Relaxed structures: F-43m InP(110) on Pbam Ca2SnO4(010)

3 cells of InP(110) on 4 of Ca2SnO4(010), with [001] along [100]; the film is strained by +4.7% and −2.4% in the plane and +0.0% along its normal. The learned potential PET-MAD placed the film on the substrate, for up to three pairs of terminations. DFT then relaxed up to 6 Å on each side of the interface, with the rest of the substrate held and the rest of the film rigid, and the same atoms of each slab alone.

The interface (32 Ca, 33 In, 64 O, 33 P and 16 Sn atoms), relaxed in r2SCAN+rVV10:
178
Lattice="0 5.7479 0 -13.0717 0 0 0 0 56" pbc="T T F"
O -9.804 1.084 7.514
O -6.536 1.084 7.514
O -3.268 1.084 7.514
O 0 1.084 7.514
Sn -11.439 5.712 8.125
Sn -8.171 5.712 8.125
Sn -4.903 5.712 8.125
Sn -1.635 5.712 8.125
O -9.804 4.421 8.493
O -6.536 4.421 8.493
O -3.268 4.421 8.493
O 0 4.421 8.493
Ca -9.804 2.467 9.695
Ca -6.536 2.467 9.695
Ca -3.268 2.467 9.695
Ca 0 2.467 9.695
O -11.439 0.795 9.95
O -8.171 0.795 9.95
O -4.904 0.795 9.95
O -1.635 0.795 9.95
O -11.44 3.655 10.962
O -8.172 3.655 10.962
O -4.904 3.655 10.962
O -1.636 3.655 10.962
Ca -9.805 5.342 11.147
Ca -6.537 5.342 11.147
Ca -3.269 5.342 11.147
Ca -0.001 5.342 11.147
O -9.804 1.569 12.394
O -6.536 1.569 12.394
O -3.268 1.569 12.394
O 0 1.569 12.394
Sn -11.438 2.874 12.835
Sn -8.17 2.874 12.835
Sn -4.902 2.874 12.835
Sn -1.634 2.874 12.835
O -9.804 4.179 13.311
O -6.536 4.179 13.311
O -3.268 4.179 13.311
O 0 4.179 13.311
Ca -9.804 0.403 14.594
Ca -6.536 0.403 14.594
Ca -3.268 0.403 14.594
Ca 0 0.403 14.594
O -11.438 2.088 14.706
O -8.17 2.088 14.706
O -4.902 2.088 14.706
O -1.634 2.088 14.706
O -11.438 4.962 15.805
O -8.17 4.962 15.805
O -4.902 4.962 15.805
O -1.634 4.962 15.805
Ca -9.804 3.277 15.917
Ca -6.536 3.277 15.917
Ca -3.268 3.277 15.917
Ca 0 3.277 15.917
O -9.804 1.305 17.2
O -6.536 1.305 17.2
O -3.268 1.305 17.2
O 0 1.305 17.2
Sn -11.438 0 17.676
Sn -8.17 0 17.676
Sn -4.902 0 17.676
Sn -1.634 0 17.676
O -9.804 4.443 18.151
O -6.536 4.443 18.151
O -3.268 4.443 18.151
O 0 4.443 18.151
Ca -9.804 2.471 19.434
Ca -6.536 2.471 19.434
Ca -3.268 2.471 19.434
Ca 0 2.471 19.434
O -11.438 0.786 19.546
O -8.17 0.786 19.546
O -4.902 0.786 19.546
O -1.634 0.786 19.546
O -11.438 3.658 20.596
O -8.131 3.66 20.631
O -1.673 3.66 20.632
O -4.902 3.68 20.693
Ca -9.798 5.335 20.713
Ca -0.006 5.335 20.714
Ca -6.535 5.364 20.79
Ca -3.269 5.365 20.791
O -9.786 1.566 21.965
O -0.018 1.566 21.966
O -6.515 1.591 22.1
O -3.29 1.591 22.1
Sn -11.438 2.863 22.449
Sn -8.182 2.865 22.49
Sn -1.623 2.865 22.49
Sn -4.902 2.909 22.559
O -9.789 4.165 22.896
O -0.016 4.165 22.897
O -6.556 4.222 23.069
O -3.249 4.222 23.069
Ca -13.017 0.329 24.188
Ca -9.859 0.328 24.187
O -11.438 2.036 24.263
Ca -6.574 0.518 24.396
Ca -3.231 0.518 24.397
O -8.216 2.118 24.374
O -1.589 2.119 24.375
O -4.903 2.171 24.462
O -11.438 4.868 25.263
Ca -12.98 3.311 25.516
Ca -9.897 3.31 25.517
Ca -6.608 3.529 25.466
Ca -3.198 3.53 25.466
O -8.366 5.031 25.677
O -1.44 5.031 25.677
O -4.904 5.093 25.681
P -11.442 1.5 27.399
In -9.104 0.211 27.518
In -0.708 0.212 27.519
P -7.042 1.682 27.538
P -2.771 1.682 27.538
In -4.906 0.293 27.624
In -11.443 2.925 29.492
P -9.274 4.375 29.52
P -0.54 4.375 29.521
P -4.907 4.426 29.599
In -7.073 3.034 29.651
In -2.742 3.034 29.651
In -9.29 0.123 31.621
In -0.526 0.123 31.621
P -11.444 1.545 31.648
In -4.908 0.166 31.667
P -7.104 1.517 31.686
P -2.712 1.517 31.685
In -11.444 3.017 33.732
In -7.087 3.017 33.732
In -2.729 3.017 33.732
P -9.265 4.412 33.732
P -4.908 4.412 33.732
P -0.551 4.412 33.732
In -9.265 0.143 35.812
In -4.908 0.143 35.812
In -0.551 0.143 35.812
P -11.444 1.538 35.812
P -7.087 1.538 35.812
P -2.73 1.538 35.812
In -11.444 3.017 37.892
In -7.087 3.017 37.892
In -2.729 3.017 37.892
P -9.265 4.412 37.892
P -4.908 4.412 37.892
P -0.551 4.412 37.892
In -9.265 0.143 39.972
In -4.908 0.143 39.972
In -0.551 0.143 39.972
P -11.444 1.538 39.972
P -7.087 1.538 39.972
P -2.73 1.538 39.972
In -11.444 3.017 42.052
In -7.087 3.017 42.052
In -2.729 3.017 42.052
P -9.265 4.412 42.052
P -4.908 4.412 42.052
P -0.551 4.412 42.052
In -9.264 0.159 44.102
In -4.907 0.159 44.102
In -0.549 0.159 44.102
P -11.444 1.565 44.153
P -7.086 1.565 44.153
P -2.729 1.565 44.153
P -9.265 4.412 46.199
P -4.907 4.412 46.199
P -0.55 4.412 46.199
In -11.442 3.03 46.277
In -7.085 3.03 46.277
In -2.728 3.03 46.277
In -9.269 0.554 47.872
In -4.912 0.554 47.872
In -0.555 0.554 47.872
P -11.448 1.727 48.493
P -7.09 1.727 48.493
P -2.733 1.727 48.493

The strained slab of F-43m InP(110) alone (33 In and 33 P atoms), relaxed in r2SCAN+rVV10:
66
Lattice="0 5.7479 0 -13.0717 0 0 0 0 34.56" pbc="T T F"
P -11.452 1.76 6.667
P -7.094 1.76 6.667
P -2.737 1.76 6.667
In -9.273 0.592 7.3
In -4.916 0.592 7.3
In -0.558 0.592 7.299
In -11.451 3.051 8.882
In -7.094 3.051 8.882
In -2.736 3.051 8.882
P -9.272 4.443 8.974
P -4.915 4.443 8.974
P -0.558 4.443 8.974
P -11.452 1.593 11.018
P -7.095 1.594 11.018
P -2.738 1.594 11.018
In -9.273 0.19 11.065
In -4.916 0.19 11.065
In -0.559 0.19 11.065
In -11.454 3.045 13.12
In -7.096 3.045 13.12
In -2.739 3.045 13.12
P -9.275 4.44 13.12
P -4.918 4.44 13.12
P -0.561 4.44 13.12
In -9.275 0.171 15.2
In -4.918 0.171 15.2
In -0.561 0.171 15.2
P -11.454 1.566 15.2
P -7.097 1.566 15.2
P -2.739 1.566 15.2
In -11.454 3.045 17.28
In -7.096 3.045 17.28
In -2.739 3.045 17.28
P -9.275 4.44 17.28
P -4.918 4.44 17.28
P -0.561 4.44 17.28
In -9.275 0.171 19.36
In -4.918 0.171 19.36
In -0.561 0.171 19.36
P -11.454 1.566 19.36
P -7.097 1.566 19.36
P -2.739 1.566 19.36
In -11.454 3.045 21.44
In -7.096 3.045 21.44
In -2.739 3.045 21.44
P -9.275 4.44 21.44
P -4.918 4.44 21.44
P -0.561 4.44 21.44
In -9.274 0.187 23.49
In -4.916 0.187 23.49
In -0.559 0.187 23.49
P -11.453 1.593 23.541
P -7.096 1.593 23.541
P -2.739 1.593 23.541
P -9.274 4.44 25.587
P -4.917 4.44 25.587
P -0.56 4.44 25.587
In -11.452 3.058 25.665
In -7.095 3.058 25.665
In -2.737 3.058 25.665
In -9.279 0.582 27.26
In -4.922 0.582 27.26
In -0.565 0.582 27.26
P -11.457 1.755 27.881
P -7.1 1.755 27.881
P -2.743 1.755 27.881

The interface (32 Ca, 33 In, 64 O, 33 P and 16 Sn atoms), relaxed in r2SCAN+rVV10:
178
Lattice="0 5.7479 0 -13.0717 0 0 0 0 53.76" pbc="T T F"
O -11.438 0.706 6.642
O -8.17 0.706 6.642
O -4.902 0.706 6.642
O -1.634 0.706 6.642
Ca -9.803 2.175 6.644
Ca -6.535 2.175 6.644
Ca -3.267 2.175 6.644
Ca 0.001 2.175 6.644
O -11.438 3.589 7.621
O -8.17 3.589 7.621
O -4.902 3.589 7.621
O -1.634 3.589 7.621
Ca -9.803 5.294 7.77
Ca -6.535 5.294 7.77
Ca -3.267 5.294 7.77
Ca 0.001 5.294 7.77
O -9.804 1.556 9.09
O -6.537 1.556 9.09
O -3.269 1.556 9.09
O -0.001 1.556 9.09
Sn -11.438 2.86 9.526
Sn -8.17 2.86 9.526
Sn -4.902 2.86 9.526
Sn -1.634 2.86 9.526
O -9.804 4.165 10
O -6.536 4.165 10
O -3.268 4.165 10
O 0 4.165 10
Ca -9.804 0.403 11.283
Ca -6.536 0.403 11.283
Ca -3.268 0.403 11.283
Ca 0 0.403 11.283
O -11.438 2.088 11.395
O -8.17 2.088 11.395
O -4.902 2.088 11.395
O -1.634 2.088 11.395
O -11.438 4.962 12.494
O -8.17 4.962 12.494
O -4.902 4.962 12.494
O -1.634 4.962 12.494
Ca -9.804 3.277 12.606
Ca -6.536 3.277 12.606
Ca -3.268 3.277 12.606
Ca 0 3.277 12.606
O -9.804 1.305 13.889
O -6.536 1.305 13.889
O -3.268 1.305 13.889
O 0 1.305 13.889
Sn -11.438 0 14.364
Sn -8.17 0 14.364
Sn -4.902 0 14.364
Sn -1.634 0 14.364
O -9.804 4.443 14.84
O -6.536 4.443 14.84
O -3.268 4.443 14.84
O 0 4.443 14.84
Ca -9.804 2.471 16.123
Ca -6.536 2.471 16.123
Ca -3.268 2.471 16.123
Ca 0 2.471 16.123
O -11.438 0.786 16.235
O -8.17 0.786 16.235
O -4.902 0.786 16.235
O -1.634 0.786 16.235
O -11.438 3.66 17.334
O -8.17 3.66 17.334
O -4.902 3.66 17.334
O -1.634 3.66 17.334
Ca -9.804 5.345 17.446
Ca -6.536 5.345 17.446
Ca -3.268 5.345 17.446
Ca 0 5.345 17.446
O -9.804 1.569 18.729
O -6.536 1.569 18.729
O -3.268 1.569 18.729
O 0 1.569 18.729
Sn -11.438 2.874 19.204
Sn -8.17 2.874 19.204
Sn -4.902 2.874 19.204
Sn -1.634 2.874 19.204
O -13.065 4.189 19.7
O -9.81 4.189 19.7
O -6.557 4.17 19.657
O -3.247 4.17 19.657
Ca -6.564 0.401 20.889
Ca -3.24 0.401 20.889
Ca -13.069 0.408 21.029
Ca -9.806 0.408 21.029
O -4.902 2.065 21.029
O -11.438 2.101 21.097
O -8.191 2.094 21.069
O -1.613 2.094 21.069
O -4.902 4.876 21.941
Ca -6.54 3.269 22.23
Ca -3.264 3.269 22.23
O -8.151 4.94 22.268
O -1.654 4.94 22.267
Ca -9.793 3.289 22.352
Ca -0.011 3.289 22.352
O -11.438 4.952 22.355
O -6.457 1.221 23.237
O -3.347 1.221 23.237
O -9.743 1.269 23.485
O -0.061 1.269 23.485
Sn -4.902 0.033 23.705
Sn -8.081 0.134 24.075
Sn -1.725 0.133 24.075
Sn -11.438 0.165 24.132
O -6.292 4.502 24.526
O -3.512 4.503 24.527
O -9.672 4.559 24.67
O -0.134 4.56 24.67
In -4.903 3.271 25.838
P -7.238 1.652 26.07
P -2.57 1.653 26.069
P -11.441 1.619 26.242
In -9.351 3.103 26.199
In -0.458 3.105 26.2
P -4.906 4.556 28.093
In -7.102 0.223 28.172
In -2.71 0.224 28.17
In -11.441 0.178 28.333
P -9.269 4.566 28.275
P -0.542 4.568 28.275
In -4.907 3.108 30.239
P -11.444 1.713 30.343
P -7.059 1.67 30.282
P -2.752 1.671 30.282
In -9.236 3.053 30.314
In -0.576 3.054 30.313
In -11.441 0.197 32.374
In -7.084 0.197 32.374
In -2.727 0.197 32.374
P -9.263 4.55 32.374
P -4.906 4.55 32.374
P -0.548 4.55 32.374
P -11.442 1.676 34.454
P -7.084 1.676 34.454
P -2.727 1.676 34.454
In -9.263 3.071 34.454
In -4.906 3.071 34.454
In -0.548 3.071 34.454
In -11.441 0.197 36.534
In -7.084 0.197 36.534
In -2.727 0.197 36.534
P -9.263 4.55 36.534
P -4.906 4.55 36.534
P -0.548 4.55 36.534
P -11.442 1.676 38.614
P -7.084 1.676 38.614
P -2.727 1.676 38.614
In -9.263 3.071 38.614
In -4.906 3.071 38.614
In -0.548 3.071 38.614
In -11.441 0.197 40.694
In -7.084 0.197 40.694
In -2.727 0.197 40.694
P -9.263 4.55 40.694
P -4.906 4.55 40.694
P -0.548 4.55 40.694
In -9.261 3.055 42.744
In -4.904 3.055 42.744
In -0.547 3.055 42.744
P -11.441 1.649 42.795
P -7.084 1.649 42.795
P -2.727 1.649 42.795
P -9.262 4.55 44.841
P -4.905 4.55 44.841
P -0.548 4.55 44.841
In -11.44 0.184 44.919
In -7.082 0.184 44.919
In -2.725 0.184 44.919
In -9.267 2.66 46.514
In -4.91 2.66 46.514
In -0.552 2.66 46.514
P -11.445 1.487 47.135
P -7.088 1.487 47.135
P -2.731 1.487 47.135

The interface (32 Ca, 33 In, 64 O, 33 P and 16 Sn atoms), relaxed in r2SCAN+rVV10:
178
Lattice="0 5.7479 0 -13.0717 0 0 0 0 56" pbc="T T F"
O -11.44 3.879 7.567
O -8.172 3.879 7.567
O -4.905 3.879 7.567
O -1.637 3.879 7.567
Ca -9.806 5.237 7.804
Ca -6.538 5.237 7.804
Ca -3.27 5.237 7.804
Ca -0.002 5.237 7.804
O -9.804 1.515 8.873
O -6.536 1.515 8.873
O -3.268 1.515 8.873
O 0 1.515 8.873
Sn -11.438 2.851 9.303
Sn -8.17 2.851 9.303
Sn -4.902 2.851 9.303
Sn -1.634 2.851 9.303
O -9.804 4.139 9.883
O -6.537 4.139 9.883
O -3.269 4.139 9.883
O -0.001 4.139 9.883
Ca -9.803 0.41 11.124
Ca -6.535 0.41 11.124
Ca -3.267 0.41 11.124
Ca 0.001 0.41 11.124
O -11.438 2.075 11.184
O -8.17 2.075 11.184
O -4.902 2.075 11.184
O -1.634 2.075 11.184
O -11.439 4.96 12.301
O -8.171 4.96 12.301
O -4.903 4.96 12.301
O -1.635 4.96 12.301
Ca -9.804 3.277 12.398
Ca -6.536 3.277 12.398
Ca -3.268 3.277 12.398
Ca 0 3.277 12.398
O -9.804 1.305 13.681
O -6.536 1.305 13.681
O -3.268 1.305 13.681
O 0 1.305 13.681
Sn -11.438 0 14.156
Sn -8.17 0 14.156
Sn -4.902 0 14.156
Sn -1.634 0 14.156
O -9.804 4.443 14.632
O -6.536 4.443 14.632
O -3.268 4.443 14.632
O 0 4.443 14.632
Ca -9.804 2.471 15.915
Ca -6.536 2.471 15.915
Ca -3.268 2.471 15.915
Ca 0 2.471 15.915
O -11.438 0.786 16.027
O -8.17 0.786 16.027
O -4.902 0.786 16.027
O -1.634 0.786 16.027
O -11.438 3.66 17.126
O -8.17 3.66 17.126
O -4.902 3.66 17.126
O -1.634 3.66 17.126
Ca -9.804 5.345 17.238
Ca -6.536 5.345 17.238
Ca -3.268 5.345 17.238
Ca 0 5.345 17.238
O -9.804 1.569 18.521
O -6.536 1.569 18.521
O -3.268 1.569 18.521
O 0 1.569 18.521
Sn -11.438 2.874 18.997
Sn -8.17 2.874 18.997
Sn -4.902 2.874 18.997
Sn -1.634 2.874 18.997
O -9.804 4.179 19.472
O -6.536 4.179 19.472
O -3.268 4.179 19.472
O 0 4.179 19.472
Ca -9.806 0.419 20.773
Ca -6.535 0.42 20.776
Ca -3.27 0.399 20.753
Ca 0 0.398 20.753
O -11.445 2.092 20.858
O -8.171 2.104 20.864
O -4.896 2.093 20.858
O -1.635 2.084 20.863
O -1.636 4.959 21.946
Ca -13.068 3.277 22.037
Ca -9.802 3.305 22.043
Ca -6.539 3.305 22.044
Ca -3.275 3.278 22.038
O -11.448 4.969 21.956
O -8.171 5.004 21.989
O -4.894 4.969 21.961
O -9.856 1.317 23.313
O -6.488 1.318 23.304
O -0.011 1.246 23.379
O -3.261 1.25 23.38
Sn -11.423 5.721 23.849
Sn -1.637 5.658 23.85
Sn -8.17 0.066 23.862
Sn -4.922 5.729 23.852
O -9.809 4.443 24.243
O -6.535 4.449 24.248
O -3.268 4.362 24.227
O -0.003 4.357 24.224
Ca -13.047 2.336 25.436
Ca -3.305 2.345 25.439
Ca -9.784 2.555 25.503
Ca -6.556 2.582 25.524
O -8.158 1.095 25.575
O -1.645 0.843 25.716
O -11.318 0.9 25.711
O -5.038 0.91 25.71
P -8.221 4.236 27.356
In -5.979 5.583 27.43
P -12.558 4.104 27.519
P -3.909 4.105 27.503
In -10.476 5.56 27.455
In -1.694 5.423 27.558
P -1.699 1.336 29.51
P -10.384 1.381 29.472
P -6.075 1.381 29.466
In -8.228 2.827 29.466
In -12.583 2.723 29.604
In -3.883 2.731 29.596
P -12.579 4.243 31.636
P -8.231 4.222 31.601
P -3.887 4.242 31.634
In -10.39 5.632 31.575
In -6.073 5.633 31.572
In -1.698 5.61 31.602
P -10.411 1.348 33.679
P -6.054 1.348 33.679
P -1.697 1.348 33.679
In -12.589 2.742 33.679
In -8.232 2.742 33.679
In -3.875 2.742 33.679
P -12.59 4.222 35.759
P -8.232 4.222 35.759
P -3.875 4.222 35.759
In -10.411 5.616 35.759
In -6.054 5.616 35.759
In -1.696 5.616 35.759
P -10.411 1.348 37.839
P -6.054 1.348 37.839
P -1.697 1.348 37.839
In -12.589 2.742 37.84
In -8.232 2.742 37.84
In -3.875 2.742 37.84
P -12.59 4.222 39.919
P -8.232 4.222 39.919
P -3.875 4.222 39.919
In -10.411 5.616 39.92
In -6.054 5.616 39.92
In -1.696 5.616 39.92
P -10.411 1.348 42
P -6.054 1.348 42
P -1.697 1.348 42
In -12.589 2.742 42
In -8.232 2.742 42
In -3.875 2.742 42
In -10.409 5.601 44.05
In -6.052 5.601 44.05
In -1.695 5.601 44.05
P -12.589 4.195 44.1
P -8.232 4.195 44.1
P -3.875 4.195 44.1
P -10.41 1.347 46.146
P -6.053 1.347 46.146
P -1.696 1.347 46.146
In -12.588 2.729 46.224
In -8.231 2.729 46.224
In -3.873 2.729 46.224
In -10.415 5.205 47.819
In -6.058 5.205 47.819
In -1.7 5.205 47.819
P -12.593 4.032 48.441
P -8.236 4.032 48.441
P -3.879 4.032 48.441
